Relaxed crystal structures

Mg3GaN3 (P2/m), relaxed in HSEsol:
{"group": "P2/m", "cell": {"a": 5.872, "b": 3.331, "c": 8.742, "beta": 103.06}, "sites": [["N", "1a", 0, 0, 0], ["N", "1e", 0.5, 0.5, 0], ["Ga", "2m", 0.1291, 0, 0.3925], ["Mg", "2n", 0.6268, 0.5, 0.3833], ["N", "2m", 0.2006, 0, 0.642], ["N", "2n", 0.7252, 0.5, 0.6457], ["Mg", "2m", 0.2921, 0, 0.885], ["Mg", "2n", 0.7987, 0.5, 0.8866]]}

Mg2ZnN2 (I4/mmm), relaxed in HSEsol:
{"group": "I4/mmm", "cell": {"a": 3.894, "c": 10.342}, "sites": [["Mg", "4d", 0, 0.5, 0.25], ["Zn", "2a", 0, 0, 0], ["N", "4e", 0, 0, 0.1744]]}

Mg3InN3 (P2/m), relaxed in r2SCAN:
{"group": "P2/m", "cell": {"a": 6.128, "b": 3.527, "c": 8.936, "beta": 103.38}, "sites": [["N", "1a", 0, 0, 0], ["N", "1e", 0.5, 0.5, 0], ["In", "2m", 0.1247, 0, 0.3744], ["Mg", "2n", 0.6291, 0.5, 0.3835], ["N", "2m", 0.2255, 0, 0.6493], ["N", "2n", 0.7065, 0.5, 0.6562], ["Mg", "2m", 0.303, 0, 0.8857], ["Mg", "2n", 0.7916, 0.5, 0.894]]}

Mg3Ta2N5 (C2/m), relaxed in r2SCAN:
{"group": "C2/m", "cell": {"a": 9.803, "b": 4.307, "c": 6.814, "beta": 134.55}, "sites": [["Mg", "2a", 0, 0, 0], ["Mg", "4i", 0.2021, 0, 0.8103], ["Ta", "4i", 0.3972, 0, 0.5988], ["N", "2b", 0, 0.5, 0], ["N", "4i", 0.899, 0, 0.6023], ["N", "4i", 0.3162, 0, 0.225]]}

Mg3Nb2N5 (C2/m), relaxed in r2SCAN:
{"group": "C2/m", "cell": {"a": 9.823, "b": 4.323, "c": 6.827, "beta": 134.65}, "sites": [["Mg", "2a", 0, 0, 0], ["Mg", "4i", 0.2026, 0, 0.8096], ["Nb", "4i", 0.396, 0, 0.5964], ["N", "2b", 0, 0.5, 0], ["N", "4i", 0.8996, 0, 0.6025], ["N", "4i", 0.3151, 0, 0.2245]]}

Mg3HfTaN5 (P-1), relaxed in HSEsol:
{"group": "P-1", "cell": {"a": 5.401, "b": 5.349, "c": 8.633, "alpha": 66.18, "beta": 66.45, "gamma": 79.63}, "sites": [["Mg", "1a", 0, 0, 0], ["Mg", "1b", 0, 0, 0.5], ["Mg", "2i", 0.6009, 0.8079, 0.8985], ["Mg", "2i", 0.5991, 0.8068, 0.3979], ["Ta", "2i", 0.2133, 0.6093, 0.7965], ["Hf", "2i", 0.1994, 0.6134, 0.2953], ["N", "2i", -0.002, 0.0097, 0.2488], ["N", "2i", 0.1846, 0.5986, 0.5592], ["N", "2i", 0.1822, 0.5962, 0.0501], ["N", "2i", 0.5965, 0.7742, 0.1567], ["N", "2i", 0.5747, 0.7799, 0.6622]]}

Mg2TaN3 (C2/c), relaxed in HSEsol:
{"group": "C2/c", "cell": {"a": 5.351, "b": 9.123, "c": 5.3, "beta": 110.48}, "sites": [["Ta", "4e", 0, 0.0856, 0.25], ["Mg", "4e", 0, 0.4168, 0.25], ["Mg", "4e", 0, 0.7459, 0.25], ["N", "4d", 0.25, 0.25, 0.5], ["N", "8f", 0.2704, 0.5757, 0.4946]]}

Mg5HfTa2N8 (P-1), relaxed in HSEsol:
{"group": "P-1", "cell": {"a": 5.331, "b": 5.351, "c": 6.128, "alpha": 90.11, "beta": 106.74, "gamma": 98.49}, "sites": [["Hf", "1a", 0, 0, 0], ["Ta", "2i", 0.5137, 0.26, 0.3654], ["Mg", "2i", 0.4993, 0.7472, 0.1258], ["Mg", "2i", -0.0027, 0.5037, 0.2492], ["Mg", "1b", 0, 0, 0.5], ["N", "2i", 0.2541, 0.3581, 0.0745], ["N", "2i", 0.7479, 0.1315, 0.1947], ["N", "2i", 0.2606, 0.8879, 0.32], ["N", "2i", 0.7271, 0.6079, 0.4393]]}

Mg5ZrTa2N8 (P-1), relaxed in r2SCAN:
{"group": "P-1", "cell": {"a": 5.382, "b": 5.394, "c": 6.186, "alpha": 90, "beta": 106.74, "gamma": 98.57}, "sites": [["Zr", "1a", 0, 0, 0], ["Ta", "2i", 0.5142, 0.2607, 0.3654], ["Mg", "2i", 0.4996, 0.7472, 0.1263], ["Mg", "2i", -0.0022, 0.5032, 0.25], ["Mg", "1b", 0, 0, 0.5], ["N", "2i", 0.2556, 0.3604, 0.0751], ["N", "2i", 0.7464, 0.1319, 0.1956], ["N", "2i", 0.2611, 0.887, 0.3212], ["N", "2i", 0.7279, 0.608, 0.439]]}

Mg5ZrTa2N8 (C2/m), relaxed in r2SCAN:
{"group": "C2/m", "cell": {"a": 10.832, "b": 6.228, "c": 5.361, "beta": 109.41}, "sites": [["Mg", "2a", 0, 0, 0], ["Zr", "2b", 0, 0.5, 0], ["Ta", "4e", 0.25, 0.25, 0], ["Mg", "4h", 0, 0.2402, 0.5], ["Mg", "4i", 0.2473, 0, 0.4966], ["N", "4i", 0.3676, 0, 0.2347], ["N", "4i", 0.8661, 0, 0.2338], ["N", "8j", 0.1297, 0.2525, 0.235]]}

Mg5ZrTa2N8 (Cm), relaxed in r2SCAN:
{"group": "Cm", "cell": {"a": 11.963, "b": 6.88, "c": 5.172, "beta": 90.19}, "sites": [["Ta", "2a", 0.3333, 0, 0], ["Zr", "2a", 0.8344, 0, -0.0101], ["Mg", "4b", 0.586, 0.2539, -0.0059], ["Ta", "2a", 0.6642, 0, 0.4953], ["Mg", "2a", 0.168, 0, 0.4906], ["Mg", "4b", 0.9199, 0.2576, 0.4866], ["N", "2a", 0.3337, 0, 0.3661], ["N", "2a", 0.826, 0, 0.3946], ["N", "4b", 0.5879, 0.2347, 0.3997], ["N", "2a", 0.6696, 0, 0.8756], ["N", "2a", 0.1785, 0, 0.9011], ["N", "4b", 0.9141, 0.2576, 0.897]]}

Mg5ZrTa2N8 (P1), relaxed in r2SCAN:
{"group": "P1", "cell": {"a": 5.368, "b": 5.422, "c": 6.245, "alpha": 72.56, "beta": 89.7, "gamma": 80.44}, "sites": [["Mg", "1a", 0, 0, 0], ["Mg", "1a", 0.0024, 0.9938, 0.4891], ["Mg", "1a", 0.2528, 0.5042, 0.3716], ["Mg", "1a", 0.4971, 0.9971, 0.2487], ["Mg", "1a", 0.7583, 0.4972, 0.6229], ["Zr", "1a", 0.5067, 0.9992, 0.7382], ["Ta", "1a", 0.2551, 0.4886, 0.8658], ["Ta", "1a", 0.7626, 0.5046, 0.1464], ["N", "1a", 0.1129, 0.2664, 0.1694], ["N", "1a", 0.1418, 0.2584, 0.6964], ["N", "1a", 0.3659, 0.7478, 0.5741], ["N", "1a", 0.3916, 0.7311, 0.0528], ["N", "1a", 0.6078, 0.2589, 0.9324], ["N", "1a", 0.6356, 0.2503, 0.4246], ["N", "1a", 0.8696, 0.7349, 0.3008], ["N", "1a", 0.8811, 0.7367, 0.822]]}
